Relaxed structures: amorphous SiO2/HfO2 with an oxide layer of 75% In and 25% Po

Each slab has the added oxide between SiO2 below and HfO2 above. Learned potentials melted, quenched and relaxed it. DFT then relaxed only its middle, for up to 12 steps.

A slab (Hf24In6O109Po2Si24), relaxed in r2SCAN:
165
Lattice="10.5 0 0 0 10.5 0 0 0 29" pbc="T T F"
O 4.651 5.591 5.246
O 7.371 4.934 5.274
O 1.428 1.684 5.521
O 9.384 2.866 5.516
O 2.756 3.813 5.482
O 6.246 7.569 5.46
O 9.777 0.232 5.785
Si 6.162 5.963 5.763
O 4.251 1.66 5.948
Si 10.389 1.69 6.089
O 6.855 2.518 6.125
Si 8.045 3.649 6.102
Si 3.29 5.213 6.064
O 2.093 6.323 6.077
O 6.211 10.37 6.086
Si 2.782 2.344 6.17
O 8.3 8.687 6.234
O 0.492 8.458 6.424
Si 6.706 8.83 6.406
Si 5.757 1.38 6.561
Si 9.676 9.382 6.669
Si 1.117 7.121 7.115
O 6.214 5.723 7.368
O 8.59 4.231 7.542
O 3.717 4.89 7.595
O 10.267 6.33 7.601
O 10.495 1.789 7.721
O 2.528 2.356 7.788
O 6.161 8.542 7.903
O 5.701 1.542 8.174
O 9.468 9.701 8.24
O 0.676 4.146 8.406
Si 9.78 4.975 8.367
Si 5.046 5.304 8.4
O 2.06 7.514 8.386
Si 1.121 2.605 8.562
O 3.876 9.163 9.055
O 5.657 4.06 9.15
Si 5.233 8.243 9.199
O 4.785 6.657 9.259
Si 5.87 2.498 9.426
Si 2.456 8.532 9.566
O 1.156 9.52 9.816
Si 9.979 9.466 9.78
O 9.427 4.636 9.944
O 7.369 2.356 10.016
O 0.681 2.408 10.122
O 9.39 8.043 10.271
O 4.804 2.21 10.613
O 6.021 8.538 10.59
O 0.754 6.435 10.661
Si 10.282 3.59 10.906
O 9.484 0.013 10.951
O 2.892 7.899 11.019
O 4.16 4.746 11.414
In 2.479 5.802 11.417
Si 10.105 7.199 11.498
Si 7.573 2.535 11.613
Si 4.779 3.338 11.815
O 9.1 3.015 11.888
O 0.954 4.098 11.927
O 3.407 0.057 12.052
O 6.386 3.477 12.235
O 7.431 1.061 12.263
O 9.115 6.17 12.251
Si 8.671 10.486 12.379
In 2.016 9.168 12.543
O 0.215 8.297 12.569
Po 5.823 8.983 12.595
O 7.835 9.103 12.626
O 3.871 2.644 12.967
Si 3.642 1.058 13.3
O 2.218 5.847 13.536
O 9.457 0.419 13.724
O 6.178 7.337 13.786
In 1.149 4.079 13.927
O 5.01 0.526 14.033
O 3.295 8.236 13.966
O 2.237 1.024 14.148
In 8.543 5.911 14.127
Si 2.612 6.957 14.652
O 10.067 4.681 15.091
O 8.96 7.572 15.177
O 2.463 3.482 15.417
O 6.922 5.392 15.408
O 1.246 7.394 15.402
Hf 8.991 0.809 15.637
O 3.673 6.19 15.687
O 7.734 2.404 15.837
Po 5.8 7.012 15.906
Si 10.303 7.906 15.938
In 5.525 0.95 16.008
O 7.278 10.18 16.012
Hf 2.038 1.54 16.088
O 0.066 2.168 16.082
O 10.352 9.554 16.169
O 3.514 0.202 16.36
O 5.077 2.992 16.5
Hf 3.495 4.326 16.946
Hf 6.933 3.832 16.975
Hf 10.437 4.121 17.1
O 8.725 5 17.544
O 1.632 5.156 17.486
O 5.324 5.358 17.505
O 10.229 7.406 17.502
O 1.485 0.44 17.786
O 8.948 0.477 17.769
O 6.926 7.586 17.835
O 2.662 2.709 17.869
O 5.436 10.376 17.904
Hf 7.275 9.673 18.092
Hf 3.474 9.814 18.193
Hf 0.032 9.479 18.287
O 4.318 7.992 18.372
O 7.331 2.948 18.653
O 1.784 8.581 18.723
O 10.422 2.877 18.783
Hf 8.742 6.633 19.037
O 8.861 8.661 19.135
In 1.746 6.572 19.15
Hf 5.251 6.543 19.264
Hf 1.63 1.745 19.359
Hf 8.678 1.761 19.379
O 3.54 5.565 19.669
O 10.418 5.785 19.742
O 7.295 0.308 19.767
O 0.031 0.438 19.834
O 3.248 0.483 19.759
O 7.059 5.782 19.788
O 1.75 1.662 21.437
O 5.244 1.66 21.431
O 8.753 1.664 21.429
O 1.75 6.911 21.433
O 5.248 6.911 21.433
O 8.751 6.914 21.431
O 1.748 4.389 21.627
O 5.245 4.39 21.622
O 8.747 4.392 21.624
O 1.751 9.637 21.625
O 5.246 9.64 21.629
O 8.75 9.643 21.625
Hf 0.001 0.26 21.918
Hf 3.498 0.258 21.922
Hf 6.998 0.257 21.916
Hf 3.497 5.509 21.918
Hf 6.997 5.509 21.916
Hf 10.497 5.508 21.917
Hf 1.748 2.924 23.019
Hf 5.246 2.923 23.012
Hf 8.748 2.922 23.012
Hf 1.748 8.173 23.016
Hf 5.248 8.172 23.017
Hf 8.749 8.175 23.013
O 3.499 1.635 23.391
O 6.999 1.633 23.382
O 10.498 1.634 23.388
O 3.498 4.076 23.444
O 6.995 4.073 23.438
O 10.495 4.075 23.442
O 3.497 6.884 23.388
O 6.999 6.884 23.385
O 10.498 6.885 23.385
O 3.497 9.325 23.449
O 6.998 9.325 23.442
O 10.499 9.327 23.443

A slab (Hf24In6O109Po2Si24), relaxed in r2SCAN:
165
Lattice="10.5 0 0 0 10.5 0 0 0 29" pbc="T T F"
O 0.847 8.879 5.044
O 0.932 1.259 5.26
O 0.265 6.257 5.371
O 2.784 7.264 5.387
Si 1.23 7.497 5.815
Si 0.783 10.255 5.896
O 1.045 3.868 5.965
O 8.918 4.305 6.033
O 5.348 8.243 5.997
O 4.71 5.647 6.124
Si 4.135 7.156 6.244
Si 10.377 4.962 6.278
Si 1.398 2.364 6.389
O 9.794 10.191 6.492
O 8.168 1.87 6.615
O 2.973 2.084 6.691
O 4.761 0.127 6.781
O 6.418 3.913 6.811
O 2.071 10.156 6.914
Si 7.937 3.423 6.988
O 7.31 9.97 6.997
Si 5.804 9.42 7.065
Si 8.584 0.428 7.239
Si 3.33 0.616 7.32
Si 5.347 4.935 7.44
O 1.03 7.616 7.444
O 0.608 2.029 7.77
O 10.328 5.417 7.84
O 3.703 7.353 7.802
O 4.253 4.157 8.349
O 5.888 6.121 8.462
O 8.192 3.64 8.562
Si 0.256 6.779 8.609
O 5.713 8.797 8.569
O 9.165 0.664 8.761
O 3.46 0.611 8.928
Si 4.938 7.411 8.859
Si 10.455 1.587 9.173
O 1.548 6.495 9.607
O 9.621 7.251 9.67
Si 3.886 3.776 9.899
O 1.017 0.7 9.983
O 2.625 2.779 9.953
O 10.116 2.906 10.049
Si 8.655 3.614 10.087
Si 2.565 1.169 10.168
O 4.133 7.435 10.246
O 5.166 3.08 10.613
O 8.418 5.11 10.614
Si 2.795 6.533 10.618
O 7.733 2.542 10.829
O 3.438 5.061 10.752
Si 9.109 6.502 11.078
O 6.079 0.596 11.172
Si 6.282 2.193 11.363
O 3.047 0.722 11.602
In 7.628 9.62 11.61
O 8.086 7.514 11.815
O 2.327 7.184 12.017
O 10.275 5.989 12.089
O 5.873 8.663 12.11
O 9.15 0.031 12.448
In 4.482 10.125 12.392
O 9.54 3.497 12.775
O 6.368 2.473 12.965
Si 10.399 4.794 13.198
In 9.667 1.631 13.484
O 1.426 4.328 13.455
Hf 6.24 7.229 13.506
Si 3.007 7.368 13.463
O 4.395 6.528 13.553
O 3.992 3.007 13.833
O 3.356 8.935 13.774
O 7.293 5.636 14.062
Si 5.346 2.191 14.179
O 5.05 0.589 14.27
O 1.146 1.6 14.622
O 1.949 6.888 14.607
O 9.895 5.335 14.652
Hf 2.351 3.236 14.769
O 6.121 8.449 14.964
Si 8.394 5.618 15.233
O 0.292 9.381 15.464
O 9.253 1.381 15.558
O 5.949 2.748 15.575
In 4.424 9.374 15.63
O 8.395 7.069 15.937
O 2.954 4.897 15.963
Si 2.401 6.43 16.084
O 8.082 4.425 16.296
Po 0.613 0.595 16.378
Po 7.402 0.651 16.565
O 3.21 2.417 16.573
O 3.433 7.573 16.654
Hf 4.671 3.789 16.814
In 9.891 8.028 16.762
O 2.79 10.207 16.78
O 1.173 6.577 17.187
O 5.613 10.274 17.391
O 8.702 9.934 17.549
O 7.673 2.073 18.011
O 0.06 2.833 18.019
Hf 8.827 3.8 17.971
O 4.803 5.36 17.957
Hf 3.901 0.911 18.244
Hf 2.373 8.539 18.18
O 5.168 2.546 18.262
O 9.428 5.777 18.357
O 0.408 9.049 18.367
O 3.811 9.463 19.034
O 2.231 1.302 19.09
Hf 0.81 5.817 19.342
O 7.594 4.246 19.521
O 2.23 4.378 19.504
O 2.428 7.015 19.499
O 7.668 8.048 19.486
In 5.848 9.267 19.659
Hf 9.097 9.685 19.661
Hf 0.939 2.512 19.794
Hf 4.054 5.65 19.753
O 7.462 0.286 19.879
Hf 6.425 2.363 19.851
Hf 8.255 6.217 19.962
O 10.262 0.758 20.241
O 5.038 0.868 20.159
O 10.266 4.245 20.297
O 5.133 7.328 20.261
O 10.062 7.298 20.292
O 5.12 4.019 20.37
O 3.579 2.359 21.917
O 8.826 2.357 21.913
O 3.574 5.851 21.919
O 8.824 5.851 21.92
O 3.578 9.35 21.92
O 8.826 9.348 21.918
O 0.852 2.353 22.113
O 6.103 2.352 22.109
O 0.85 5.852 22.122
O 6.101 5.851 22.116
O 0.852 9.35 22.116
O 6.102 9.351 22.113
Hf 4.99 0.602 22.402
Hf 10.24 0.602 22.4
Hf 4.986 4.101 22.401
Hf 10.237 4.102 22.406
Hf 4.987 7.599 22.403
Hf 10.237 7.601 22.409
Hf 2.324 2.352 23.501
Hf 7.574 2.352 23.497
Hf 2.323 5.85 23.505
Hf 7.572 5.85 23.504
Hf 7.572 9.35 23.501
Hf 2.323 9.35 23.504
O 1.177 0.603 23.927
O 3.617 0.604 23.872
O 6.427 0.603 23.927
O 8.866 0.604 23.867
O 1.174 4.1 23.933
O 3.615 4.101 23.875
O 6.425 4.1 23.926
O 8.866 4.1 23.877
O 1.174 7.603 23.936
O 3.614 7.601 23.874
O 6.424 7.602 23.929
O 8.864 7.601 23.879
